Relaxed structures from a DFT study of the reaction O-Hf(NMe2)3* + O → O-Hf(NMe2)2(NMeCH2)* + OH (hydrogen abstraction by a radical; following O-H* + Hf(NMe2)4 → O-Hf(NMe2)3* + HNMe2; the grafted Hf is bonded to two O of the surface) on hydroxylated monoclinic HfO2(-111), with 2.3 terminal OH and 2.3 bridging OH per nm²

They can include metastable forms and reference structures, such as a clean host or a free molecule. Learned potentials proposed many of the starting structures, and made any amorphous part.

A slab (C6H29Hf37N3O78), relaxed in r2SCAN+rVV10 with the first 45 atoms held:
153
Lattice="11.8704 0 0 -4.9449 11.0328 0 0 0 30" pbc="T T F"
H 5.751 0.775 6.004
H 0.148 4.439 6
H 6.411 8.122 6.001
O 6.536 0.742 6.556
O 0.933 4.409 6.553
O 7.196 8.091 6.554
H 7.313 2.317 6.789
H 1.708 5.995 6.787
H -3.897 9.674 6.787
O 7.827 3.063 7.194
O 2.221 6.74 7.193
O -3.384 10.418 7.194
O 10.59 0.437 7.717
O 4.985 4.115 7.717
O -0.62 7.793 7.717
O 4.18 0.523 7.891
O -1.425 4.201 7.891
O 4.84 7.878 7.891
O 1.743 1.992 8.309
Hf 9.5 2.307 8.263
O 8.008 5.67 8.308
Hf 3.895 5.984 8.263
O 2.403 9.348 8.307
Hf -1.71 9.662 8.263
Hf 6.26 0.164 8.485
O 8.253 0.694 8.528
Hf 3.756 2.563 8.468
Hf 0.655 3.841 8.484
O 2.648 4.372 8.528
Hf -1.849 6.241 8.467
Hf 6.92 7.519 8.484
O -2.957 8.05 8.527
Hf 4.416 9.918 8.467
Hf 0.508 0.409 8.787
Hf 6.774 4.087 8.787
Hf 1.168 7.764 8.787
O 5.817 2.116 9.188
O 0.213 5.793 9.187
O 6.478 9.47 9.187
O -0.556 2.245 9.378
O 5.71 5.923 9.378
O 0.104 9.6 9.378
O 8.502 3.201 9.728
O 2.897 6.879 9.728
O -2.708 10.556 9.728
O 3.696 2.756 10.43
O -1.91 6.452 10.44
O 4.363 10.118 10.433
O 6.607 0.144 10.789
O 1.006 3.824 10.788
O 7.286 7.508 10.804
O 0.208 0.291 10.94
O 6.473 3.98 10.936
O 0.865 7.663 10.948
Hf 5.493 1.972 11.287
Hf -0.13 5.668 11.318
Hf 6.159 9.329 11.294
Hf -0.269 2.274 11.532
Hf 6.001 5.962 11.537
O 4.222 0.414 11.627
O -1.385 4.082 11.605
O 4.885 7.772 11.608
Hf 0.386 9.638 11.602
O 9.623 1.676 11.664
Hf 8.511 3.488 11.746
O 4.019 5.366 11.663
Hf 2.901 7.181 11.743
O -1.585 9.033 11.697
Hf -2.687 10.842 11.754
Hf 8.359 0.118 11.974
Hf 2.756 3.807 11.96
Hf -2.815 7.45 12.026
O 1.775 1.783 12.348
O 8.037 5.467 12.363
O 2.428 9.16 12.353
O 7.225 1.943 12.5
O 1.631 5.638 12.5
O -3.966 9.306 12.533
O 4.562 3.017 12.826
O 5.211 10.358 12.841
O -1.063 6.639 12.883
O -0.28 2.532 13.561
O 5.981 6.218 13.569
O 0.361 9.898 13.636
O 8.797 3.481 13.893
O 3.206 7.203 13.901
O 2.42 3.684 14.037
O -2.393 10.883 13.981
O -3.164 7.331 14.144
O 3.094 11.027 14.076
Hf 1.468 1.693 14.479
Hf 7.73 5.344 14.486
Hf 2.1 9.044 14.487
O 6.25 8.75 14.731
O 5.598 1.423 14.802
Hf 7.593 1.926 14.797
Hf 4.503 3.258 14.773
O 0.001 5.042 14.794
Hf 1.986 5.604 14.773
Hf -3.654 9.293 14.764
Hf 5.138 10.566 14.8
O 0.23 0.098 14.993
Hf -1.269 3.435 15.03
O 6.516 3.782 15.003
Hf -1.103 6.82 14.961
Hf 4.989 7.155 15.018
O 0.922 7.434 14.998
Hf -0.622 10.926 15.207
O 9.67 1.56 15.419
O 4.062 5.264 15.4
O 3.258 1.775 15.506
O 9.488 5.237 15.532
O -1.52 8.921 15.466
O 3.923 9.017 15.564
O 0.423 2.689 16.092
O 6.674 6.392 16.102
O 1.176 10.09 16.084
H 0.951 3.445 16.467
H 7.187 7.132 16.489
H 1.701 10.831 16.484
O 7.362 1.361 16.749
O 1.771 4.941 16.712
O -3.796 8.777 16.753
H 1.631 0.385 17.241
H 8.193 1.321 17.231
H 2.614 4.858 17.165
N -0.984 6.93 17.313
H 0.498 8.466 17.373
N -1.268 10.819 17.507
Hf -2.072 8.787 17.584
H 1.109 6.857 17.692
H 2.694 1.655 17.829
C 2.486 0.584 17.893
H -0.658 4.929 17.931
H -2.363 5.438 17.884
C 0.253 7.515 17.866
C -1.351 5.761 18.12
H 5.128 1.181 18.211
C 4.752 0.176 18.437
H 0.651 10.524 18.376
H 2.186 0.344 18.921
H 0.164 7.668 18.952
H -1.301 6 19.189
H 7.353 8.134 19.164
H 4.378 0.18 19.468
N -2.509 8.609 19.59
C 8.023 8.234 20.021
H -0.639 9.066 20.45
H 8.028 7.277 20.564
C -1.648 8.768 20.742
H 7.595 8.989 20.697
H -1.566 7.836 21.323
H -2.033 9.538 21.429

A slab (C6H28Hf37N3O78, net moment 1 μB), relaxed in r2SCAN+rVV10 with the first 45 atoms held:
152
Lattice="11.8704 0 0 -4.9449 11.0328 0 0 0 30" pbc="T T F"
H 5.751 0.775 6.004
H 0.148 4.439 6
H 6.411 8.122 6.001
O 6.536 0.742 6.556
O 0.933 4.409 6.553
O 7.196 8.091 6.554
H 7.313 2.317 6.789
H 1.708 5.995 6.787
H -3.897 9.674 6.787
O 7.827 3.063 7.194
O 2.221 6.74 7.193
O -3.384 10.418 7.194
O 10.59 0.437 7.717
O 4.985 4.115 7.717
O -0.62 7.793 7.717
O 4.18 0.523 7.891
O -1.425 4.201 7.891
O 4.84 7.878 7.891
O 1.743 1.992 8.309
Hf 9.5 2.307 8.263
O 8.008 5.67 8.308
Hf 3.895 5.984 8.263
O 2.403 9.348 8.307
Hf -1.71 9.662 8.263
Hf 6.26 0.164 8.485
O 8.253 0.694 8.528
Hf 3.756 2.563 8.468
Hf 0.655 3.841 8.484
O 2.648 4.372 8.528
Hf -1.849 6.241 8.467
Hf 6.92 7.519 8.484
O -2.957 8.05 8.527
Hf 4.416 9.918 8.467
Hf 0.508 0.409 8.787
Hf 6.774 4.087 8.787
Hf 1.168 7.764 8.787
O 5.817 2.116 9.188
O 0.213 5.793 9.187
O 6.478 9.47 9.187
O -0.556 2.245 9.378
O 5.71 5.923 9.378
O 0.104 9.6 9.378
O 8.502 3.201 9.728
O 2.897 6.879 9.728
O -2.708 10.556 9.728
O 3.696 2.756 10.43
O -1.909 6.452 10.44
O 4.362 10.117 10.433
O 6.607 0.145 10.789
O 1.006 3.824 10.788
O 7.286 7.508 10.805
O 0.208 0.291 10.941
O 6.474 3.981 10.936
O 0.864 7.663 10.948
Hf 5.493 1.973 11.287
Hf -0.129 5.668 11.318
Hf 6.158 9.328 11.294
Hf -0.269 2.274 11.532
Hf 6.001 5.962 11.537
O 4.222 0.414 11.627
O -1.385 4.082 11.605
O 4.885 7.772 11.608
Hf 0.386 9.638 11.602
O 9.623 1.676 11.664
Hf 8.511 3.488 11.746
O 4.019 5.365 11.664
Hf 2.901 7.18 11.743
O -1.585 9.033 11.698
Hf -2.687 10.843 11.754
Hf 8.359 0.118 11.973
Hf 2.756 3.806 11.96
Hf -2.814 7.45 12.026
O 1.776 1.783 12.349
O 8.037 5.467 12.363
O 2.428 9.16 12.353
O 7.225 1.944 12.5
O 1.631 5.638 12.501
O -3.966 9.306 12.532
O 4.562 3.018 12.826
O 5.21 10.359 12.84
O -1.063 6.639 12.883
O -0.279 2.532 13.561
O 5.981 6.218 13.569
O 0.359 9.897 13.636
O 8.797 3.482 13.893
O 3.206 7.202 13.901
O 2.42 3.683 14.039
O -2.392 10.883 13.982
O -3.163 7.332 14.144
O 3.094 11.028 14.075
Hf 1.468 1.693 14.48
Hf 7.73 5.344 14.486
Hf 2.099 9.043 14.487
O 6.248 8.75 14.726
O 5.597 1.425 14.802
Hf 7.594 1.927 14.796
Hf 4.503 3.259 14.774
O 0.001 5.04 14.793
Hf 1.987 5.604 14.775
Hf -3.658 9.294 14.76
Hf 5.136 10.566 14.799
O 0.228 0.098 14.993
Hf -1.269 3.434 15.031
O 6.516 3.783 15.004
Hf -1.101 6.815 14.962
Hf 4.989 7.155 15.018
O 0.922 7.433 14.997
Hf -0.62 10.929 15.208
O 9.67 1.559 15.418
O 4.062 5.265 15.401
O 3.257 1.774 15.511
O 9.488 5.235 15.534
O -1.517 8.922 15.467
O 3.923 9.017 15.563
O 0.423 2.688 16.093
O 6.675 6.394 16.102
O 1.178 10.092 16.081
H 0.95 3.444 16.47
H 7.188 7.138 16.482
H 1.703 10.831 16.484
O 7.363 1.363 16.747
O 1.769 4.94 16.712
O -3.8 8.773 16.747
H 8.192 1.322 17.232
H 2.609 4.858 17.172
H 1.634 0.363 17.258
N -0.984 6.931 17.312
H 0.5 8.467 17.364
N -1.257 10.817 17.511
Hf -2.064 8.793 17.558
H 1.105 6.862 17.713
H 2.688 1.642 17.841
C 2.491 0.568 17.906
H -0.661 4.935 17.944
H -2.366 5.444 17.894
C 0.249 7.525 17.871
C -1.354 5.768 18.129
H 5.151 1.182 18.186
C 4.769 0.184 18.433
H 0.662 10.524 18.382
H 2.201 0.329 18.938
H 0.147 7.695 18.954
H 7.523 7.86 19.073
H -1.299 6.015 19.196
H 4.397 0.21 19.463
N -2.436 8.577 19.623
C 8.129 8.008 19.969
H 8.246 7.041 20.47
H 7.58 8.677 20.642
H -0.655 9.218 20.566
C -1.641 8.798 20.704
H -1.984 8.552 21.702

A slab (C6H28Hf37N3O78, net moment 1 μB), relaxed in r2SCAN+rVV10 with the first 45 atoms held:
152
Lattice="11.8704 0 0 -4.9449 11.0328 0 0 0 30" pbc="T T F"
H 5.751 0.775 6.004
H 0.148 4.439 6
H 6.411 8.122 6.001
O 6.536 0.742 6.556
O 0.933 4.409 6.553
O 7.196 8.091 6.554
H 7.313 2.317 6.789
H 1.708 5.995 6.787
H -3.897 9.674 6.787
O 7.827 3.063 7.194
O 2.221 6.74 7.193
O -3.384 10.418 7.194
O 10.59 0.437 7.717
O 4.985 4.115 7.717
O -0.62 7.793 7.717
O 4.18 0.523 7.891
O -1.425 4.201 7.891
O 4.84 7.878 7.891
O 1.743 1.992 8.309
Hf 9.5 2.307 8.263
O 8.008 5.67 8.308
Hf 3.895 5.984 8.263
O 2.403 9.348 8.307
Hf -1.71 9.662 8.263
Hf 6.26 0.164 8.485
O 8.253 0.694 8.528
Hf 3.756 2.563 8.468
Hf 0.655 3.841 8.484
O 2.648 4.372 8.528
Hf -1.849 6.241 8.467
Hf 6.92 7.519 8.484
O -2.957 8.05 8.527
Hf 4.416 9.918 8.467
Hf 0.508 0.409 8.787
Hf 6.774 4.087 8.787
Hf 1.168 7.764 8.787
O 5.817 2.116 9.188
O 0.213 5.793 9.187
O 6.478 9.47 9.187
O -0.556 2.245 9.378
O 5.71 5.923 9.378
O 0.104 9.6 9.378
O 8.502 3.201 9.728
O 2.897 6.879 9.728
O -2.708 10.556 9.728
O 3.696 2.756 10.43
O -1.909 6.452 10.439
O 4.362 10.117 10.433
O 6.607 0.144 10.788
O 1.006 3.824 10.788
O 7.286 7.508 10.804
O 0.208 0.291 10.94
O 6.473 3.981 10.936
O 0.864 7.663 10.947
Hf 5.493 1.972 11.287
Hf -0.129 5.668 11.318
Hf 6.158 9.329 11.294
Hf -0.269 2.275 11.532
Hf 6.001 5.962 11.537
O 4.222 0.414 11.627
O -1.385 4.082 11.605
O 4.885 7.772 11.608
Hf 0.386 9.638 11.602
O 9.623 1.676 11.664
Hf 8.511 3.488 11.746
O 4.019 5.366 11.664
Hf 2.901 7.181 11.743
O -1.586 9.033 11.698
Hf -2.687 10.843 11.754
Hf 8.359 0.118 11.974
Hf 2.756 3.806 11.96
Hf -2.815 7.45 12.026
O 1.775 1.783 12.348
O 8.037 5.467 12.363
O 2.428 9.16 12.353
O 7.225 1.943 12.5
O 1.631 5.638 12.5
O -3.966 9.306 12.533
O 4.562 3.018 12.826
O 5.21 10.359 12.841
O -1.063 6.64 12.883
O -0.28 2.533 13.561
O 5.981 6.218 13.569
O 0.36 9.897 13.636
O 8.797 3.482 13.893
O 3.206 7.203 13.901
O 2.42 3.683 14.037
O -2.393 10.884 13.981
O -3.164 7.331 14.143
O 3.094 11.027 14.076
Hf 1.468 1.693 14.479
Hf 7.73 5.344 14.487
Hf 2.1 9.043 14.488
O 6.249 8.75 14.729
O 5.598 1.424 14.801
Hf 7.594 1.927 14.797
Hf 4.503 3.258 14.773
O 0.001 5.041 14.793
Hf 1.987 5.604 14.773
Hf -3.656 9.293 14.761
Hf 5.136 10.566 14.8
O 0.229 0.099 14.992
Hf -1.269 3.435 15.031
O 6.516 3.782 15.003
Hf -1.102 6.818 14.96
Hf 4.99 7.156 15.019
O 0.922 7.433 15
Hf -0.621 10.928 15.206
O 9.67 1.56 15.419
O 4.062 5.264 15.399
O 3.258 1.775 15.508
O 9.489 5.238 15.533
O -1.518 8.921 15.463
O 3.922 9.016 15.563
O 0.423 2.689 16.092
O 6.674 6.391 16.1
O 1.175 10.089 16.084
H 0.951 3.445 16.468
H 7.186 7.126 16.497
H 1.701 10.832 16.483
O 7.36 1.357 16.747
O 1.771 4.939 16.711
O -3.794 8.774 16.748
H 1.631 0.372 17.245
H 8.186 1.319 17.238
H 2.613 4.857 17.168
N -0.983 6.933 17.32
H 0.502 8.467 17.396
N -1.263 10.82 17.51
Hf -2.066 8.792 17.565
H 1.114 6.851 17.683
H 2.686 1.647 17.834
C 2.484 0.575 17.897
H -0.682 4.927 17.937
H -2.381 5.457 17.89
C 0.26 7.507 17.873
C -1.365 5.767 18.126
H 5.128 1.198 18.195
C 4.759 0.193 18.432
H 0.662 10.546 18.374
H 2.182 0.335 18.925
H 0.18 7.64 18.963
H -1.315 6.003 19.196
H 7.228 8.163 19.237
H 4.39 0.207 19.465
N -2.607 8.608 19.592
C 7.994 8.289 19.988
H -0.693 9.074 20.356
C -1.686 8.792 20.708
H 7.766 8.138 21.037
H -1.587 7.871 21.296
H -2.039 9.583 21.38

A slab (C6H28Hf37N3O78, net moment 1 μB), relaxed in r2SCAN+rVV10 with the first 45 atoms held:
152
Lattice="11.8704 0 0 -4.9449 11.0328 0 0 0 30" pbc="T T F"
H 5.751 0.775 6.004
H 0.148 4.439 6
H 6.411 8.122 6.001
O 6.536 0.742 6.556
O 0.933 4.409 6.553
O 7.196 8.091 6.554
H 7.313 2.317 6.789
H 1.708 5.995 6.787
H -3.897 9.674 6.787
O 7.827 3.063 7.194
O 2.221 6.74 7.193
O -3.384 10.418 7.194
O 10.59 0.437 7.717
O 4.985 4.115 7.717
O -0.62 7.793 7.717
O 4.18 0.523 7.891
O -1.425 4.201 7.891
O 4.84 7.878 7.891
O 1.743 1.992 8.309
Hf 9.5 2.307 8.263
O 8.008 5.67 8.308
Hf 3.895 5.984 8.263
O 2.403 9.348 8.307
Hf -1.71 9.662 8.263
Hf 6.26 0.164 8.485
O 8.253 0.694 8.528
Hf 3.756 2.563 8.468
Hf 0.655 3.841 8.484
O 2.648 4.372 8.528
Hf -1.849 6.241 8.467
Hf 6.92 7.519 8.484
O -2.957 8.05 8.527
Hf 4.416 9.918 8.467
Hf 0.508 0.409 8.787
Hf 6.774 4.087 8.787
Hf 1.168 7.764 8.787
O 5.817 2.116 9.188
O 0.213 5.793 9.187
O 6.478 9.47 9.187
O -0.556 2.245 9.378
O 5.71 5.923 9.378
O 0.104 9.6 9.378
O 8.502 3.201 9.728
O 2.897 6.879 9.728
O -2.708 10.556 9.728
O 3.696 2.758 10.431
O -1.91 6.451 10.438
O 4.363 10.119 10.433
O 6.607 0.146 10.789
O 1.006 3.822 10.788
O 7.285 7.507 10.802
O 0.209 0.293 10.94
O 6.473 3.98 10.936
O 0.864 7.662 10.947
Hf 5.492 1.973 11.288
Hf -0.126 5.665 11.312
Hf 6.158 9.329 11.294
Hf -0.268 2.274 11.533
Hf 6 5.961 11.538
O 4.221 0.414 11.625
O -1.384 4.082 11.607
O 4.886 7.772 11.608
Hf 0.386 9.639 11.601
O 9.624 1.676 11.663
Hf 8.511 3.488 11.746
O 4.021 5.364 11.664
Hf 2.901 7.179 11.744
O -1.585 9.032 11.698
Hf -2.687 10.841 11.755
Hf 8.359 0.12 11.973
Hf 2.756 3.807 11.964
Hf -2.821 7.454 12.019
O 2.431 9.16 12.349
O 1.778 1.781 12.353
O 8.037 5.467 12.363
O 7.225 1.944 12.5
O 1.632 5.637 12.495
O -3.967 9.306 12.53
O 4.562 3.017 12.83
O 5.212 10.358 12.841
O -1.066 6.64 12.874
O -0.28 2.525 13.562
O 5.981 6.218 13.571
O 0.364 9.905 13.632
O 8.797 3.482 13.894
O 3.211 7.201 13.9
O 2.421 3.687 14.043
O -2.389 10.876 13.988
O -3.164 7.333 14.137
O 3.096 11.029 14.074
Hf 1.471 1.69 14.482
Hf 7.73 5.344 14.487
Hf 2.105 9.046 14.478
O 6.254 8.75 14.736
O 5.598 1.423 14.809
Hf 7.594 1.925 14.8
Hf 4.502 3.259 14.778
O 0 5.038 14.776
Hf 1.986 5.607 14.785
Hf -3.649 9.289 14.777
Hf 5.142 10.566 14.8
Hf -1.102 6.819 14.925
O 0.233 0.098 14.998
Hf -1.268 3.435 15.025
O 6.517 3.783 15.005
Hf 4.99 7.155 15.021
O 0.918 7.437 14.961
Hf -0.618 10.922 15.211
O 9.671 1.56 15.42
O 4.061 5.265 15.409
O 3.259 1.773 15.508
O 9.491 5.243 15.531
O -1.501 8.901 15.468
O 3.925 9.017 15.561
O 0.424 2.696 16.093
O 6.679 6.392 16.103
O 1.18 10.081 16.081
H 0.949 3.453 16.469
H 7.192 7.128 16.497
H 1.704 10.817 16.489
O 1.74 4.98 16.722
O 7.363 1.36 16.752
O -3.772 8.782 16.756
H 8.192 1.32 17.236
H 2.563 4.93 17.215
H 0.705 8.241 17.211
H 1.634 0.432 17.258
N -0.91 6.859 17.306
N -1.28 10.822 17.509
Hf -2.035 8.783 17.597
C 2.495 0.608 17.907
H 2.726 1.676 17.855
H -0.634 4.87 17.927
H -2.332 5.417 17.899
C 0.141 7.573 17.851
C -1.311 5.71 18.129
H 5.152 1.119 18.264
H 0.624 10.44 18.371
C 4.748 0.117 18.456
H 0.573 7.247 18.791
H 2.194 0.365 18.934
H -1.241 5.956 19.193
H 7.264 8.352 19.184
H 4.37 0.095 19.485
N -2.554 8.577 19.576
C 7.954 8.36 20.03
H -0.619 8.784 20.379
H 7.856 7.403 20.564
C -1.647 8.616 20.705
H 7.632 9.151 20.724
H -1.669 7.676 21.278
H -1.912 9.423 21.406

A slab (C6H28Hf37N3O78, net moment 1 μB), relaxed in r2SCAN+rVV10 with the first 45 atoms held:
152
Lattice="11.8704 0 0 -4.9449 11.0328 0 0 0 30" pbc="T T F"
H 5.751 0.775 6.004
H 0.148 4.439 6
H 6.411 8.122 6.001
O 6.536 0.742 6.556
O 0.933 4.409 6.553
O 7.196 8.091 6.554
H 7.313 2.317 6.789
H 1.708 5.995 6.787
H -3.897 9.674 6.787
O 7.827 3.063 7.194
O 2.221 6.74 7.193
O -3.384 10.418 7.194
O 10.59 0.437 7.717
O 4.985 4.115 7.717
O -0.62 7.793 7.717
O 4.18 0.523 7.891
O -1.425 4.201 7.891
O 4.84 7.878 7.891
O 1.743 1.992 8.309
Hf 9.5 2.307 8.263
O 8.008 5.67 8.308
Hf 3.895 5.984 8.263
O 2.403 9.348 8.307
Hf -1.71 9.662 8.263
Hf 6.26 0.164 8.485
O 8.253 0.694 8.528
Hf 3.756 2.563 8.468
Hf 0.655 3.841 8.484
O 2.648 4.372 8.528
Hf -1.849 6.241 8.467
Hf 6.92 7.519 8.484
O -2.957 8.05 8.527
Hf 4.416 9.918 8.467
Hf 0.508 0.409 8.787
Hf 6.774 4.087 8.787
Hf 1.168 7.764 8.787
O 5.817 2.116 9.188
O 0.213 5.793 9.187
O 6.478 9.47 9.187
O -0.556 2.245 9.378
O 5.71 5.923 9.378
O 0.104 9.6 9.378
O 8.502 3.201 9.728
O 2.897 6.879 9.728
O -2.708 10.556 9.728
O 3.696 2.756 10.43
O -1.91 6.452 10.439
O 4.363 10.117 10.433
O 6.606 0.144 10.789
O 1.006 3.824 10.788
O 7.286 7.508 10.804
O 0.208 0.291 10.94
O 6.474 3.981 10.936
O 0.864 7.663 10.948
Hf 5.493 1.972 11.287
Hf -0.129 5.668 11.318
Hf 6.158 9.328 11.294
Hf -0.269 2.274 11.532
Hf 6.001 5.962 11.537
O 4.222 0.414 11.628
O -1.385 4.082 11.605
O 4.885 7.772 11.608
Hf 0.386 9.638 11.603
O 9.623 1.676 11.664
Hf 8.511 3.488 11.746
O 4.019 5.365 11.664
Hf 2.901 7.18 11.743
O -1.585 9.033 11.698
Hf -2.687 10.843 11.754
Hf 8.358 0.118 11.974
Hf 2.756 3.806 11.96
Hf -2.814 7.45 12.026
O 1.776 1.783 12.349
O 8.037 5.467 12.364
O 2.428 9.16 12.353
O 7.225 1.943 12.499
O 1.631 5.638 12.5
O -3.966 9.306 12.533
O 4.562 3.018 12.826
O 5.21 10.359 12.84
O -1.063 6.639 12.882
O -0.28 2.531 13.561
O 5.981 6.218 13.568
O 0.359 9.897 13.636
O 8.797 3.481 13.892
O 3.206 7.202 13.901
O 2.42 3.683 14.038
O -2.393 10.882 13.982
O -3.162 7.332 14.144
O 3.094 11.028 14.075
Hf 1.468 1.692 14.48
Hf 7.73 5.344 14.486
Hf 2.099 9.043 14.487
O 6.249 8.75 14.727
O 5.597 1.425 14.801
Hf 7.594 1.927 14.796
Hf 4.503 3.259 14.774
O 0.001 5.04 14.792
Hf 1.987 5.604 14.774
Hf -3.658 9.293 14.761
Hf 5.136 10.566 14.799
O 0.228 0.098 14.993
Hf -1.269 3.434 15.031
O 6.516 3.783 15.003
Hf -1.101 6.815 14.962
Hf 4.989 7.155 15.018
O 0.922 7.433 14.998
Hf -0.62 10.93 15.208
O 9.67 1.56 15.419
O 4.062 5.265 15.401
O 3.257 1.775 15.51
O 9.488 5.235 15.533
O -1.517 8.921 15.467
O 3.923 9.017 15.563
O 0.423 2.688 16.092
O 6.675 6.393 16.101
O 1.178 10.092 16.081
H 0.95 3.444 16.469
H 7.188 7.136 16.484
H 1.703 10.833 16.484
O 7.362 1.363 16.747
O 1.768 4.94 16.711
O -3.799 8.771 16.748
H 8.189 1.325 17.235
H 2.607 4.858 17.173
H 1.635 0.362 17.253
N -0.984 6.928 17.312
H 0.493 8.471 17.373
N -1.256 10.817 17.509
Hf -2.062 8.791 17.558
H 1.108 6.866 17.702
H 2.686 1.64 17.84
C 2.49 0.567 17.903
H -0.666 4.931 17.946
H -2.369 5.442 17.89
C 0.249 7.522 17.871
C -1.357 5.766 18.128
H 5.138 1.187 18.201
C 4.766 0.183 18.436
H 0.666 10.532 18.377
H 2.199 0.326 18.934
H 0.151 7.679 18.955
H 7.505 7.937 19.085
H -1.305 6.013 19.195
H 4.393 0.192 19.466
N -2.425 8.581 19.626
C 8.124 8.051 19.977
H 8.213 7.072 20.463
H -0.626 9.174 20.567
H 7.604 8.727 20.665
C -1.621 8.776 20.705
H -1.965 8.533 21.703

A slab (C6H29Hf37N3O78), relaxed in r2SCAN+rVV10 with the first 45 atoms held:
153
Lattice="11.8704 0 0 -4.9449 11.0328 0 0 0 27.5" pbc="T T F"
H 5.751 0.775 6.004
H 0.148 4.439 6
H 6.411 8.122 6.001
O 6.536 0.742 6.556
O 0.933 4.409 6.553
O 7.196 8.091 6.554
H 7.313 2.317 6.789
H 1.708 5.995 6.787
H -3.897 9.674 6.787
O 7.827 3.063 7.194
O 2.221 6.74 7.193
O -3.384 10.418 7.194
O 10.59 0.437 7.717
O 4.985 4.115 7.717
O -0.62 7.793 7.717
O 4.18 0.523 7.891
O -1.425 4.201 7.891
O 4.84 7.878 7.891
O 1.743 1.992 8.309
Hf 9.5 2.307 8.263
O 8.008 5.67 8.308
Hf 3.895 5.984 8.263
O 2.403 9.348 8.307
Hf -1.71 9.662 8.263
Hf 6.26 0.164 8.485
O 8.253 0.694 8.528
Hf 3.756 2.563 8.468
Hf 0.655 3.841 8.484
O 2.648 4.372 8.528
Hf -1.849 6.241 8.467
Hf 6.92 7.519 8.484
O -2.957 8.05 8.527
Hf 4.416 9.918 8.467
Hf 0.508 0.409 8.787
Hf 6.774 4.087 8.787
Hf 1.168 7.764 8.787
O 5.817 2.116 9.188
O 0.213 5.793 9.187
O 6.478 9.47 9.187
O -0.556 2.245 9.378
O 5.71 5.923 9.378
O 0.104 9.6 9.378
O 8.502 3.201 9.728
O 2.897 6.879 9.728
O -2.708 10.556 9.728
O 3.696 2.756 10.43
O -1.91 6.452 10.44
O 4.363 10.118 10.433
O 6.607 0.144 10.789
O 1.006 3.824 10.788
O 7.286 7.508 10.804
O 0.208 0.291 10.94
O 6.473 3.98 10.936
O 0.865 7.663 10.948
Hf 5.493 1.972 11.287
Hf -0.13 5.668 11.318
Hf 6.159 9.329 11.294
Hf -0.269 2.274 11.532
Hf 6.001 5.962 11.537
O 4.222 0.414 11.627
O -1.385 4.082 11.605
O 4.885 7.772 11.608
Hf 0.386 9.638 11.602
O 9.623 1.675 11.664
Hf 8.511 3.488 11.746
O 4.019 5.366 11.663
Hf 2.901 7.181 11.743
O -1.585 9.033 11.697
Hf -2.687 10.842 11.754
Hf 8.359 0.118 11.974
Hf 2.756 3.807 11.96
Hf -2.815 7.45 12.026
O 1.775 1.783 12.348
O 8.037 5.467 12.363
O 2.428 9.16 12.353
O 7.225 1.943 12.5
O 1.631 5.638 12.5
O -3.966 9.306 12.533
O 4.562 3.017 12.826
O 5.211 10.358 12.841
O -1.063 6.639 12.883
O -0.28 2.532 13.561
O 5.981 6.218 13.569
O 0.361 9.898 13.636
O 8.797 3.481 13.893
O 3.206 7.203 13.901
O 2.42 3.684 14.037
O -2.393 10.883 13.981
O -3.164 7.331 14.144
O 3.094 11.027 14.076
Hf 1.468 1.693 14.479
Hf 7.73 5.344 14.486
Hf 2.1 9.044 14.487
O 6.25 8.75 14.731
O 5.598 1.423 14.802
Hf 7.593 1.926 14.797
Hf 4.503 3.258 14.773
O 0.001 5.042 14.794
Hf 1.986 5.604 14.773
Hf -3.654 9.293 14.764
Hf 5.138 10.566 14.8
O 0.23 0.098 14.993
Hf -1.269 3.435 15.03
O 6.516 3.782 15.003
Hf -1.103 6.82 14.961
Hf 4.989 7.155 15.018
O 0.922 7.434 14.998
Hf -0.622 10.926 15.207
O 9.67 1.56 15.419
O 4.062 5.264 15.4
O 3.258 1.775 15.506
O 9.488 5.237 15.532
O -1.52 8.921 15.466
O 3.923 9.017 15.564
O 0.423 2.689 16.092
O 6.674 6.392 16.102
O 1.176 10.089 16.084
H 0.951 3.445 16.467
H 7.187 7.132 16.489
H 1.701 10.831 16.484
O 7.362 1.361 16.749
O 1.771 4.94 16.711
O -3.796 8.777 16.753
H 1.631 0.385 17.242
H 8.193 1.321 17.231
H 2.614 4.858 17.165
N -0.984 6.93 17.312
H 0.498 8.466 17.373
N -1.268 10.819 17.507
Hf -2.072 8.787 17.584
H 1.109 6.856 17.692
H 2.695 1.655 17.83
C 2.486 0.584 17.893
H -0.658 4.928 17.93
H -2.363 5.438 17.884
C 0.254 7.515 17.866
C -1.351 5.76 18.12
H 5.129 1.18 18.212
C 4.752 0.175 18.438
H 0.651 10.523 18.376
H 2.186 0.344 18.922
H 0.164 7.668 18.952
H -1.301 6 19.189
H 7.354 8.132 19.164
H 4.379 0.179 19.469
N -2.509 8.608 19.59
C 8.024 8.232 20.021
H -0.639 9.066 20.45
H 8.03 7.275 20.564
C -1.648 8.767 20.743
H 7.595 8.986 20.698
H -1.565 7.835 21.323
H -2.032 9.536 21.429
